Relaxed structures from a DFT study of these cases:
- the etch reaction Ni(s) + 2 PF3(g) → Ni(PF3)2(g) of bulk Ni (Fm-3m)
- the added Ni atom (originally bonded to 3 Ni) carrying 1 PF3 on Ni(111) with an adatom
- the added Ni atom (originally bonded to 3 Ni) carrying 2 PF3 on Ni(111) with an adatom
- the reaction Ni* + 2 PF3(g) → Ni(PF3)2(g) at the added Ni atom (originally bonded to 3 Ni) on Ni(111) with an adatom
- the reaction Ni(PF3)* + PF3(g) → Ni(PF3)2* at the added Ni atom (originally bonded to 3 Ni) on Ni(111) with an adatom
- the reaction Ni(PF3)2* → Ni(PF3)2(g) at the added Ni atom (originally bonded to 3 Ni) on Ni(111) with an adatom

They can include metastable forms and reference structures, such as a clean host or a free molecule. Learned potentials proposed many of the starting structures, and made any amorphous part.

A slab (76 Ni atoms, net moment 57.8 μB), relaxed in r2SCAN+rVV10 with the first 25 atoms held:
76
Lattice="12.2514 0 0 6.1257 10.61 0 0 0 25" pbc="T T F"
Ni 1.225 0.707 6
Ni 3.675 0.707 6
Ni 6.126 0.707 6
Ni 8.576 0.707 6
Ni 11.026 0.707 6
Ni 2.45 2.829 6
Ni 4.901 2.829 6
Ni 7.351 2.829 6
Ni 9.801 2.829 6
Ni 12.251 2.829 6
Ni 3.675 4.951 6
Ni 6.126 4.951 6
Ni 8.576 4.951 6
Ni 11.026 4.951 6
Ni 13.477 4.951 6
Ni 4.901 7.073 6
Ni 7.351 7.073 6
Ni 9.801 7.073 6
Ni 12.251 7.073 6
Ni 14.702 7.073 6
Ni 6.126 9.195 6
Ni 8.576 9.195 6
Ni 11.026 9.195 6
Ni 13.477 9.195 6
Ni 15.927 9.195 6
Ni 2.45 1.415 7.975
Ni 4.902 1.417 7.98
Ni 7.354 1.419 7.986
Ni 9.798 1.419 7.987
Ni 12.25 1.417 7.98
Ni 3.679 3.537 7.98
Ni 6.132 3.541 7.979
Ni 8.576 3.536 7.97
Ni 11.019 3.541 7.98
Ni 13.474 3.537 7.98
Ni 4.906 5.66 7.987
Ni 7.351 5.659 7.969
Ni 9.802 5.659 7.97
Ni 12.246 5.66 7.987
Ni 14.702 5.658 7.979
Ni 6.128 7.776 7.987
Ni 8.576 7.773 7.979
Ni 11.024 7.775 7.986
Ni 13.476 7.78 7.98
Ni 15.928 7.78 7.98
Ni 7.352 9.9 7.98
Ni 9.8 9.9 7.98
Ni 12.251 9.903 7.979
Ni 14.702 9.904 7.98
Ni 17.153 9.903 7.98
Ni -0.001 0 9.96
Ni 2.451 0.003 9.956
Ni 4.901 0 9.96
Ni 7.351 -0.001 9.961
Ni 9.801 -0.001 9.961
Ni 1.228 2.12 9.956
Ni 3.672 2.121 9.957
Ni 6.122 2.123 9.957
Ni 8.576 2.128 9.978
Ni 11.03 2.122 9.957
Ni 2.45 4.245 9.96
Ni 4.899 4.241 9.957
Ni 7.342 4.239 9.964
Ni 9.81 4.239 9.965
Ni 12.252 4.241 9.957
Ni 3.675 6.367 9.96
Ni 6.131 6.363 9.978
Ni 8.576 6.377 9.964
Ni 11.021 6.363 9.979
Ni 13.477 6.367 9.961
Ni 4.9 8.488 9.961
Ni 7.353 8.491 9.957
Ni 9.799 8.491 9.957
Ni 12.253 8.488 9.96
Ni 14.702 8.488 9.956
Ni 8.574 4.953 11.758

A slab (3 F, 76 Ni and 1 P atoms, net moment 57.9 μB), relaxed in r2SCAN+rVV10 with the first 25 atoms held:
80
Lattice="12.2514 0 0 6.1257 10.61 0 0 0 25" pbc="T T F"
Ni 1.225 0.707 6
Ni 3.675 0.707 6
Ni 6.126 0.707 6
Ni 8.576 0.707 6
Ni 11.026 0.707 6
Ni 2.45 2.829 6
Ni 4.901 2.829 6
Ni 7.351 2.829 6
Ni 9.801 2.829 6
Ni 12.251 2.829 6
Ni 3.675 4.951 6
Ni 6.126 4.951 6
Ni 8.576 4.951 6
Ni 11.026 4.951 6
Ni 13.477 4.951 6
Ni 4.901 7.073 6
Ni 7.351 7.073 6
Ni 9.801 7.073 6
Ni 12.251 7.073 6
Ni 14.702 7.073 6
Ni 6.126 9.195 6
Ni 8.576 9.195 6
Ni 11.026 9.195 6
Ni 13.477 9.195 6
Ni 15.927 9.195 6
Ni 2.452 1.414 7.971
Ni 4.902 1.414 7.974
Ni 7.359 1.417 7.982
Ni 9.805 1.418 7.985
Ni 12.25 1.415 7.982
Ni 3.682 3.535 7.977
Ni 6.126 3.531 7.966
Ni 8.592 3.544 7.997
Ni 11.008 3.548 8.003
Ni 13.476 3.538 7.981
Ni 9.803 5.64 7.998
Ni 4.913 5.66 7.99
Ni 7.347 5.661 7.957
Ni 12.251 5.655 7.984
Ni 14.708 5.657 7.98
Ni 6.132 7.769 7.99
Ni 8.582 7.784 7.966
Ni 11.029 7.774 7.983
Ni 13.479 7.779 7.977
Ni 15.932 7.779 7.981
Ni 7.356 9.897 7.977
Ni 9.803 9.902 7.975
Ni 12.253 9.902 7.975
Ni 14.706 9.902 7.977
Ni 17.157 9.898 7.98
Ni 1.239 2.116 9.949
Ni 6.123 2.111 9.948
Ni 7.316 4.214 9.899
Ni 8.588 6.412 9.898
Ni 9.81 8.498 9.948
Ni 2.456 0.002 9.957
Ni 3.677 2.117 9.956
Ni 8.576 2.092 9.969
Ni 11.037 2.102 9.963
Ni 2.461 4.243 9.958
Ni 4.902 4.236 9.963
Ni 12.276 4.25 9.96
Ni 3.69 6.363 9.963
Ni 6.154 6.35 10.014
Ni 11.052 6.382 9.969
Ni 13.493 6.369 9.961
Ni 4.913 8.478 9.962
Ni 7.36 8.491 9.964
Ni 12.263 8.491 9.96
Ni 14.709 8.485 9.956
Ni 6.134 10.603 9.957
Ni 11.033 10.608 9.956
Ni 13.482 10.6 9.959
Ni 15.936 10.596 9.961
Ni 9.805 4.241 10.183
Ni 8.094 5.233 11.732
P 10.053 4.03 12.23
F 11.354 3.207 12.628
F 9.109 3.177 13.174
F 10.385 5.222 13.218

A slab (3 F, 76 Ni and 1 P atoms, net moment 57.1 μB), relaxed in r2SCAN+rVV10 with the first 25 atoms held:
80
Lattice="12.2514 0 0 6.1257 10.61 0 0 0 25" pbc="T T F"
Ni 1.225 0.707 6
Ni 3.675 0.707 6
Ni 6.126 0.707 6
Ni 8.576 0.707 6
Ni 11.026 0.707 6
Ni 2.45 2.829 6
Ni 4.901 2.829 6
Ni 7.351 2.829 6
Ni 9.801 2.829 6
Ni 12.251 2.829 6
Ni 3.675 4.951 6
Ni 6.126 4.951 6
Ni 8.576 4.951 6
Ni 11.026 4.951 6
Ni 13.477 4.951 6
Ni 4.901 7.073 6
Ni 7.351 7.073 6
Ni 9.801 7.073 6
Ni 12.251 7.073 6
Ni 14.702 7.073 6
Ni 6.126 9.195 6
Ni 8.576 9.195 6
Ni 11.026 9.195 6
Ni 13.477 9.195 6
Ni 15.927 9.195 6
Ni 2.448 1.413 7.968
Ni 4.899 1.414 7.973
Ni 7.354 1.419 7.978
Ni 9.802 1.42 7.98
Ni 12.25 1.419 7.977
Ni 3.674 3.536 7.974
Ni 6.133 3.54 7.983
Ni 8.575 3.55 7.999
Ni 11.014 3.55 8
Ni 13.471 3.537 7.98
Ni 7.362 5.65 7.999
Ni 4.907 5.659 7.979
Ni 9.813 5.666 7.961
Ni 12.249 5.662 7.97
Ni 14.702 5.659 7.98
Ni 6.131 7.778 7.98
Ni 8.581 7.764 8
Ni 11.028 7.777 7.969
Ni 13.478 7.781 7.98
Ni 15.931 7.782 7.976
Ni 7.354 9.898 7.977
Ni 9.8 9.897 7.98
Ni 12.252 9.902 7.98
Ni 14.705 9.905 7.976
Ni 17.156 9.905 7.974
Ni 6.11 2.094 9.945
Ni 4.869 4.243 9.945
Ni 0.005 0.002 9.958
Ni 2.451 0.004 9.956
Ni 1.23 2.119 9.956
Ni 3.668 2.117 9.951
Ni 8.588 2.106 9.96
Ni 11.035 2.118 9.958
Ni 2.45 4.243 9.958
Ni 7.299 4.213 10.018
Ni 9.807 4.245 10.004
Ni 12.272 4.241 9.96
Ni 3.679 6.373 9.958
Ni 6.119 6.382 9.961
Ni 8.58 6.37 10.004
Ni 11.07 6.391 9.976
Ni 13.499 6.37 9.958
Ni 4.903 8.495 9.958
Ni 7.352 8.496 9.958
Ni 9.81 8.506 9.96
Ni 12.268 8.504 9.958
Ni 14.714 8.494 9.954
Ni 11.027 10.609 9.957
Ni 13.486 10.608 9.958
Ni 15.935 10.607 9.958
P 10.448 6.064 11.926
F 7.093 4.082 12.019
Ni 8.679 5.017 11.959
F 11.562 5.375 12.839
F 10.353 7.395 12.805

A slab (3 F, 76 Ni and 1 P atoms, net moment 57.1 μB), relaxed in r2SCAN+rVV10 with the first 25 atoms held:
80
Lattice="12.2514 0 0 6.1257 10.61 0 0 0 25" pbc="T T F"
Ni 1.225 0.707 6
Ni 3.675 0.707 6
Ni 6.126 0.707 6
Ni 8.576 0.707 6
Ni 11.026 0.707 6
Ni 2.45 2.829 6
Ni 4.901 2.829 6
Ni 7.351 2.829 6
Ni 9.801 2.829 6
Ni 12.251 2.829 6
Ni 3.675 4.951 6
Ni 6.126 4.951 6
Ni 8.576 4.951 6
Ni 11.026 4.951 6
Ni 13.477 4.951 6
Ni 4.901 7.073 6
Ni 7.351 7.073 6
Ni 9.801 7.073 6
Ni 12.251 7.073 6
Ni 14.702 7.073 6
Ni 6.126 9.195 6
Ni 8.576 9.195 6
Ni 11.026 9.195 6
Ni 13.477 9.195 6
Ni 15.927 9.195 6
Ni 2.446 1.412 7.967
Ni 4.896 1.413 7.973
Ni 7.352 1.419 7.979
Ni 9.799 1.419 7.98
Ni 12.247 1.418 7.977
Ni 3.672 3.534 7.974
Ni 6.13 3.539 7.983
Ni 8.572 3.549 7.999
Ni 11.012 3.548 8
Ni 13.468 3.536 7.979
Ni 7.36 5.649 7.998
Ni 4.904 5.658 7.979
Ni 9.81 5.664 7.962
Ni 12.246 5.662 7.97
Ni 14.699 5.658 7.98
Ni 6.129 7.776 7.98
Ni 8.579 7.762 8
Ni 11.027 7.775 7.968
Ni 13.475 7.78 7.98
Ni 15.928 7.781 7.976
Ni 7.352 9.897 7.977
Ni 9.797 9.896 7.98
Ni 12.249 9.901 7.98
Ni 14.702 9.904 7.976
Ni 17.153 9.903 7.974
Ni 6.105 2.092 9.945
Ni 4.864 4.241 9.945
Ni -0.001 0 9.958
Ni 2.446 0.002 9.956
Ni 1.224 2.117 9.956
Ni 3.663 2.114 9.951
Ni 8.583 2.104 9.96
Ni 11.03 2.116 9.958
Ni 7.294 4.21 10.015
Ni 9.803 4.242 10.003
Ni 12.267 4.239 9.959
Ni 14.696 4.241 9.957
Ni 6.114 6.38 9.96
Ni 8.575 6.367 10.004
Ni 11.065 6.389 9.979
Ni 13.494 6.369 9.958
Ni 15.926 6.371 9.957
Ni 7.347 8.494 9.958
Ni 9.805 8.504 9.96
Ni 12.263 8.501 9.958
Ni 14.709 8.492 9.953
Ni 17.15 8.493 9.958
Ni 11.021 10.607 9.957
Ni 13.48 10.606 9.958
Ni 15.93 10.605 9.958
P 10.445 6.046 11.928
F 7.081 4.077 12.015
Ni 8.671 5.007 11.956
F 11.553 5.338 12.834
F 10.361 7.368 12.822

A slab (3 F, 76 Ni and 1 P atoms, net moment 57.6 μB), relaxed in r2SCAN+rVV10 with the first 25 atoms held:
80
Lattice="12.2514 0 0 6.1257 10.61 0 0 0 25" pbc="T T F"
Ni 1.225 0.707 6
Ni 3.675 0.707 6
Ni 6.126 0.707 6
Ni 8.576 0.707 6
Ni 11.026 0.707 6
Ni 2.45 2.829 6
Ni 4.901 2.829 6
Ni 7.351 2.829 6
Ni 9.801 2.829 6
Ni 12.251 2.829 6
Ni 3.675 4.951 6
Ni 6.126 4.951 6
Ni 8.576 4.951 6
Ni 11.026 4.951 6
Ni 13.477 4.951 6
Ni 4.901 7.073 6
Ni 7.351 7.073 6
Ni 9.801 7.073 6
Ni 12.251 7.073 6
Ni 14.702 7.073 6
Ni 6.126 9.195 6
Ni 8.576 9.195 6
Ni 11.026 9.195 6
Ni 13.477 9.195 6
Ni 15.927 9.195 6
Ni 2.45 1.414 7.974
Ni 4.9 1.415 7.978
Ni 7.353 1.414 7.983
Ni 9.8 1.414 7.982
Ni 12.251 1.415 7.979
Ni 3.678 3.537 7.98
Ni 6.13 3.538 7.984
Ni 8.575 3.532 7.976
Ni 11.02 3.54 7.987
Ni 13.473 3.537 7.98
Ni 4.908 5.659 7.989
Ni 7.349 5.656 7.971
Ni 9.803 5.655 7.972
Ni 12.246 5.659 7.988
Ni 14.702 5.657 7.981
Ni 6.128 7.774 7.985
Ni 8.576 7.786 7.958
Ni 11.025 7.775 7.984
Ni 13.475 7.778 7.979
Ni 15.929 7.778 7.979
Ni 7.352 9.9 7.982
Ni 9.801 9.9 7.981
Ni 12.25 9.9 7.979
Ni 14.702 9.9 7.978
Ni 17.154 9.9 7.979
Ni 8.583 6.391 9.919
Ni 2.45 0.002 9.957
Ni 1.227 2.119 9.957
Ni 3.674 2.118 9.957
Ni 6.121 2.115 9.955
Ni 8.578 2.109 9.968
Ni 11.03 2.118 9.955
Ni 2.45 4.242 9.959
Ni 4.898 4.238 9.961
Ni 7.344 4.233 9.967
Ni 9.803 4.241 9.98
Ni 12.253 4.239 9.963
Ni 3.679 6.363 9.962
Ni 6.143 6.358 9.989
Ni 11.014 6.36 9.985
Ni 13.476 6.363 9.961
Ni 4.903 8.48 9.96
Ni 7.356 8.487 9.957
Ni 9.797 8.488 9.956
Ni 12.251 8.482 9.96
Ni 14.703 8.482 9.956
Ni 6.125 10.606 9.96
Ni 11.028 10.606 9.961
Ni 13.475 10.599 9.959
Ni 15.93 10.599 9.958
Ni 8.506 5.07 11.789
F 8.737 2.193 12.92
P 8.214 3.642 13.213
F 6.746 3.259 13.587
F 8.782 3.774 14.664

A slab (6 F, 76 Ni and 2 P atoms, net moment 57.6 μB), relaxed in r2SCAN+rVV10 with the first 25 atoms held:
84
Lattice="12.2514 0 0 6.1257 10.61 0 0 0 25" pbc="T T F"
Ni 1.225 0.707 6
Ni 3.675 0.707 6
Ni 6.126 0.707 6
Ni 8.576 0.707 6
Ni 11.026 0.707 6
Ni 2.45 2.829 6
Ni 4.901 2.829 6
Ni 7.351 2.829 6
Ni 9.801 2.829 6
Ni 12.251 2.829 6
Ni 3.675 4.951 6
Ni 6.126 4.951 6
Ni 8.576 4.951 6
Ni 11.026 4.951 6
Ni 13.477 4.951 6
Ni 4.901 7.073 6
Ni 7.351 7.073 6
Ni 9.801 7.073 6
Ni 12.251 7.073 6
Ni 14.702 7.073 6
Ni 6.126 9.195 6
Ni 8.576 9.195 6
Ni 11.026 9.195 6
Ni 13.477 9.195 6
Ni 15.927 9.195 6
Ni 2.45 1.411 7.979
Ni 4.909 1.421 7.995
Ni 7.347 1.423 7.987
Ni 9.799 1.417 7.984
Ni 12.251 1.408 7.976
Ni 3.677 3.536 7.984
Ni 6.135 3.544 8.001
Ni 11.022 3.535 7.983
Ni 13.477 3.532 7.97
Ni 8.554 3.554 8.004
Ni 7.349 5.643 7.989
Ni 4.893 5.654 7.955
Ni 9.804 5.654 7.966
Ni 12.253 5.655 7.976
Ni 14.702 5.657 7.976
Ni 6.126 7.782 7.982
Ni 8.576 7.784 7.977
Ni 11.024 7.78 7.978
Ni 13.477 7.78 7.978
Ni 15.929 7.781 7.976
Ni 7.35 9.891 7.989
Ni 9.8 9.904 7.975
Ni 12.252 9.906 7.975
Ni 14.703 9.904 7.976
Ni 17.154 9.9 7.977
Ni 6.073 6.383 9.901
Ni 8.638 6.386 9.911
Ni 13.482 10.597 9.95
Ni 3.662 2.117 9.955
Ni 6.122 2.109 9.999
Ni 8.595 2.117 9.953
Ni 11.035 2.115 9.959
Ni 13.473 2.118 9.957
Ni 9.823 4.242 9.96
Ni 12.258 4.24 9.959
Ni 14.691 4.242 9.958
Ni 4.865 4.258 9.952
Ni 11.046 6.365 9.951
Ni 13.479 6.366 9.957
Ni 15.915 6.368 9.951
Ni 7.346 8.46 10
Ni 9.811 8.498 9.964
Ni 12.256 8.489 9.957
Ni 14.701 8.488 9.959
Ni 17.146 8.492 9.968
Ni 6.127 10.603 9.961
Ni 8.574 10.602 9.959
Ni 11.024 10.601 9.958
Ni 15.928 10.607 9.958
Ni 7.333 4.26 10.152
Ni 7.41 6.16 11.794
P 7.123 3.919 12.213
F 6.509 2.416 12.333
F 8.314 3.601 13.186
P 8.738 6.781 13.214
F 9.245 8.259 13.202
F 6.051 4.46 13.252
F 10.133 6.082 13.255
F 8.391 6.681 14.732

A slab (6 F, 76 Ni and 2 P atoms, net moment 57.5 μB), relaxed in r2SCAN+rVV10 with the first 25 atoms held:
84
Lattice="12.2514 0 0 6.1257 10.61 0 0 0 25" pbc="T T F"
Ni 1.225 0.707 6
Ni 3.675 0.707 6
Ni 6.126 0.707 6
Ni 8.576 0.707 6
Ni 11.026 0.707 6
Ni 2.45 2.829 6
Ni 4.901 2.829 6
Ni 7.351 2.829 6
Ni 9.801 2.829 6
Ni 12.251 2.829 6
Ni 3.675 4.951 6
Ni 6.126 4.951 6
Ni 8.576 4.951 6
Ni 11.026 4.951 6
Ni 13.477 4.951 6
Ni 4.901 7.073 6
Ni 7.351 7.073 6
Ni 9.801 7.073 6
Ni 12.251 7.073 6
Ni 14.702 7.073 6
Ni 6.126 9.195 6
Ni 8.576 9.195 6
Ni 11.026 9.195 6
Ni 13.477 9.195 6
Ni 15.927 9.195 6
Ni 2.447 1.416 7.972
Ni 4.898 1.415 7.975
Ni 7.354 1.417 7.979
Ni 9.801 1.416 7.984
Ni 12.249 1.416 7.979
Ni 3.678 3.539 7.982
Ni 6.124 3.535 7.965
Ni 8.576 3.536 7.983
Ni 11.019 3.541 7.991
Ni 13.474 3.538 7.979
Ni 4.911 5.661 7.99
Ni 7.353 5.658 7.983
Ni 9.801 5.659 7.982
Ni 12.25 5.659 7.984
Ni 14.706 5.658 7.98
Ni 6.129 7.771 7.99
Ni 8.577 7.784 7.963
Ni 11.026 7.777 7.979
Ni 13.479 7.779 7.978
Ni 15.931 7.778 7.979
Ni 7.35 9.9 7.982
Ni 9.8 9.904 7.975
Ni 12.252 9.902 7.976
Ni 14.704 9.902 7.977
Ni 17.154 9.899 7.981
Ni 6.115 2.111 9.943
Ni 7.333 4.205 9.948
Ni 8.602 6.403 9.946
Ni 9.805 8.502 9.944
Ni 2.451 0.007 9.955
Ni 12.251 0.001 9.959
Ni 1.224 2.122 9.957
Ni 3.669 2.118 9.955
Ni 8.579 2.112 9.97
Ni 11.027 2.124 9.962
Ni 4.897 4.238 9.957
Ni 12.249 4.242 9.961
Ni 14.7 4.244 9.959
Ni 9.789 4.251 9.996
Ni 3.686 6.364 9.963
Ni 6.153 6.35 10.011
Ni 11.036 6.367 9.97
Ni 13.485 6.365 9.96
Ni 4.907 8.479 9.962
Ni 7.354 8.494 9.957
Ni 12.259 8.49 9.954
Ni 14.708 8.484 9.955
Ni 11.028 10.609 9.956
Ni 13.479 10.602 9.955
Ni 15.931 10.603 9.961
Ni 8.132 5.211 11.852
F 8.118 2.261 12.904
F 10.687 6.664 12.93
F 5.943 3.198 12.978
P 7.437 3.671 13.009
P 9.124 6.565 13.028
F 8.803 8.098 13.003
F 7.55 3.815 14.562
F 9.044 6.387 14.58

A slab (6 F, 76 Ni and 2 P atoms, net moment 57.5 μB), relaxed in r2SCAN+rVV10 with the first 25 atoms held:
84
Lattice="12.2514 0 0 6.1257 10.61 0 0 0 25" pbc="T T F"
Ni 1.225 0.707 6
Ni 3.675 0.707 6
Ni 6.126 0.707 6
Ni 8.576 0.707 6
Ni 11.026 0.707 6
Ni 2.45 2.829 6
Ni 4.901 2.829 6
Ni 7.351 2.829 6
Ni 9.801 2.829 6
Ni 12.251 2.829 6
Ni 3.675 4.951 6
Ni 6.126 4.951 6
Ni 8.576 4.951 6
Ni 11.026 4.951 6
Ni 13.477 4.951 6
Ni 4.901 7.073 6
Ni 7.351 7.073 6
Ni 9.801 7.073 6
Ni 12.251 7.073 6
Ni 14.702 7.073 6
Ni 6.126 9.195 6
Ni 8.576 9.195 6
Ni 11.026 9.195 6
Ni 13.477 9.195 6
Ni 15.927 9.195 6
Ni 2.45 1.411 7.98
Ni 4.901 1.411 7.979
Ni 7.353 1.419 7.981
Ni 9.802 1.42 7.979
Ni 12.25 1.419 7.981
Ni 3.676 3.533 7.972
Ni 6.129 3.537 7.983
Ni 8.583 3.544 7.991
Ni 11.02 3.544 7.99
Ni 13.474 3.537 7.982
Ni 4.9 5.657 7.975
Ni 7.346 5.656 7.965
Ni 9.802 5.661 7.981
Ni 12.255 5.658 7.965
Ni 14.703 5.657 7.975
Ni 6.129 7.783 7.976
Ni 8.576 7.779 7.983
Ni 11.027 7.782 7.981
Ni 13.473 7.782 7.98
Ni 15.927 7.781 7.976
Ni 7.352 9.902 7.983
Ni 9.801 9.893 7.992
Ni 12.251 9.902 7.983
Ni 14.702 9.906 7.977
Ni 17.152 9.906 7.977
Ni 6.111 6.366 9.941
Ni 8.531 6.364 9.943
Ni 11.074 6.377 9.941
Ni 13.493 6.363 9.943
Ni 7.355 0.008 9.96
Ni 9.802 0.007 9.955
Ni 12.249 0.006 9.96
Ni 1.226 2.12 9.959
Ni 3.676 2.12 9.957
Ni 6.124 2.119 9.959
Ni 8.581 2.132 9.963
Ni 11.023 2.132 9.963
Ni 2.457 4.241 9.954
Ni 4.894 4.241 9.955
Ni 7.343 4.243 9.961
Ni 12.258 4.244 9.957
Ni 9.804 4.276 10.01
Ni 3.676 6.369 9.956
Ni 7.346 8.495 9.965
Ni 9.799 8.469 9.999
Ni 12.259 8.498 9.969
Ni 14.709 8.494 9.955
Ni 17.148 8.494 9.953
Ni 8.578 10.607 9.963
Ni 11.024 10.608 9.962
Ni 9.803 6.454 11.848
F 12.678 5.687 12.95
F 12.3 8.024 12.909
F 7.258 4.991 12.967
P 8.133 6.292 13.022
P 11.476 6.691 13.005
F 6.972 7.343 12.954
F 8.319 6.325 14.575
F 11.308 6.689 14.56

A slab (6 F, 76 Ni and 2 P atoms, net moment 57.5 μB), relaxed in r2SCAN+rVV10 with the first 25 atoms held:
84
Lattice="12.2514 0 0 6.1257 10.61 0 0 0 25" pbc="T T F"
Ni 1.225 0.707 6
Ni 3.675 0.707 6
Ni 6.126 0.707 6
Ni 8.576 0.707 6
Ni 11.026 0.707 6
Ni 2.45 2.829 6
Ni 4.901 2.829 6
Ni 7.351 2.829 6
Ni 9.801 2.829 6
Ni 12.251 2.829 6
Ni 3.675 4.951 6
Ni 6.126 4.951 6
Ni 8.576 4.951 6
Ni 11.026 4.951 6
Ni 13.477 4.951 6
Ni 4.901 7.073 6
Ni 7.351 7.073 6
Ni 9.801 7.073 6
Ni 12.251 7.073 6
Ni 14.702 7.073 6
Ni 6.126 9.195 6
Ni 8.576 9.195 6
Ni 11.026 9.195 6
Ni 13.477 9.195 6
Ni 15.927 9.195 6
Ni 2.45 1.412 7.979
Ni 4.902 1.42 7.98
Ni 7.35 1.42 7.978
Ni 9.799 1.419 7.979
Ni 12.251 1.412 7.979
Ni 3.678 3.537 7.982
Ni 6.133 3.545 7.99
Ni 8.569 3.545 7.99
Ni 11.023 3.537 7.982
Ni 13.476 3.533 7.972
Ni 4.897 5.658 7.965
Ni 7.35 5.661 7.984
Ni 9.804 5.658 7.965
Ni 12.252 5.657 7.975
Ni 14.701 5.657 7.975
Ni 6.125 7.781 7.981
Ni 8.576 7.781 7.981
Ni 11.022 7.782 7.98
Ni 13.476 7.781 7.977
Ni 15.93 7.782 7.979
Ni 7.35 9.894 7.991
Ni 9.8 9.902 7.983
Ni 12.251 9.905 7.978
Ni 14.701 9.905 7.977
Ni 17.152 9.902 7.983
Ni 6.083 6.372 9.946
Ni 8.619 6.373 9.945
Ni 11.042 6.363 9.944
Ni 15.911 6.363 9.943
Ni 2.446 -0.001 9.963
Ni 4.904 0.009 9.959
Ni 7.35 0.008 9.955
Ni 9.797 0.008 9.959
Ni 1.224 2.12 9.957
Ni 3.674 2.121 9.959
Ni 6.129 2.133 9.962
Ni 8.571 2.131 9.961
Ni 11.026 2.121 9.959
Ni 4.894 4.245 9.956
Ni 9.807 4.244 9.956
Ni 12.257 4.24 9.954
Ni 14.695 4.24 9.954
Ni 7.351 4.276 10.011
Ni 13.476 6.369 9.957
Ni 7.35 8.476 9.996
Ni 9.807 8.498 9.97
Ni 12.257 8.495 9.955
Ni 14.695 8.495 9.955
Ni 17.145 8.497 9.969
Ni 6.127 10.609 9.963
Ni 7.353 6.581 11.851
F 4.787 8.041 12.9
F 9.883 8.107 12.882
F 4.523 5.689 12.985
F 10.211 5.765 12.98
P 5.674 6.752 13.014
P 9.031 6.795 13.008
F 5.852 6.786 14.567
F 8.858 6.833 14.562

A slab (75 Ni atoms, net moment 57.4 μB), relaxed in r2SCAN+rVV10 with the first 25 atoms held:
75
Lattice="12.2514 0 0 6.1257 10.61 0 0 0 25" pbc="T T F"
Ni 1.225 0.707 6
Ni 3.675 0.707 6
Ni 6.126 0.707 6
Ni 8.576 0.707 6
Ni 11.026 0.707 6
Ni 2.45 2.829 6
Ni 4.901 2.829 6
Ni 7.351 2.829 6
Ni 9.801 2.829 6
Ni 12.251 2.829 6
Ni 3.675 4.951 6
Ni 6.126 4.951 6
Ni 8.576 4.951 6
Ni 11.026 4.951 6
Ni 13.477 4.951 6
Ni 4.901 7.073 6
Ni 7.351 7.073 6
Ni 9.801 7.073 6
Ni 12.251 7.073 6
Ni 14.702 7.073 6
Ni 6.126 9.195 6
Ni 8.576 9.195 6
Ni 11.026 9.195 6
Ni 13.477 9.195 6
Ni 15.927 9.195 6
Ni 2.45 1.415 7.979
Ni 4.901 1.415 7.979
Ni 7.351 1.415 7.979
Ni 9.801 1.415 7.979
Ni 12.252 1.415 7.979
Ni 3.676 3.537 7.979
Ni 6.126 3.537 7.979
Ni 8.576 3.537 7.979
Ni 11.026 3.537 7.979
Ni 13.477 3.537 7.979
Ni 4.901 5.659 7.979
Ni 7.351 5.659 7.979
Ni 9.801 5.659 7.979
Ni 12.252 5.659 7.979
Ni 14.702 5.659 7.979
Ni 6.126 7.781 7.979
Ni 8.576 7.781 7.979
Ni 11.026 7.781 7.979
Ni 13.477 7.781 7.979
Ni 15.927 7.781 7.979
Ni 7.351 9.903 7.979
Ni 9.801 9.903 7.979
Ni 12.252 9.903 7.979
Ni 14.702 9.903 7.979
Ni 17.152 9.903 7.979
Ni 0 0 9.958
Ni 2.451 0 9.957
Ni 4.9 0 9.958
Ni 7.351 0 9.958
Ni 9.801 0 9.959
Ni 1.225 2.122 9.958
Ni 3.675 2.122 9.958
Ni 6.125 2.122 9.958
Ni 8.576 2.122 9.957
Ni 11.026 2.122 9.958
Ni 2.45 4.244 9.958
Ni 4.901 4.244 9.958
Ni 7.351 4.244 9.958
Ni 9.801 4.244 9.957
Ni 12.251 4.244 9.957
Ni 3.675 6.366 9.957
Ni 6.126 6.366 9.957
Ni 8.576 6.366 9.958
Ni 11.026 6.366 9.958
Ni 13.477 6.366 9.958
Ni 4.9 8.488 9.958
Ni 7.351 8.488 9.958
Ni 9.801 8.488 9.958
Ni 12.252 8.488 9.957
Ni 14.702 8.488 9.958

A molecule (6 F, 1 Ni and 2 P atoms), relaxed in r2SCAN+rVV10:
9
pbc="F F F"
Ni -0.744 -0.733 -0.068
P 0.639 -1.04 1.375
F 2.114 -0.764 0.937
F 0.921 -2.361 2.175
F 0.587 -0.07 2.601
P -0.893 0.776 -1.405
F -1.419 2.15 -0.872
F -1.678 0.77 -2.764
F 0.474 1.272 -1.978
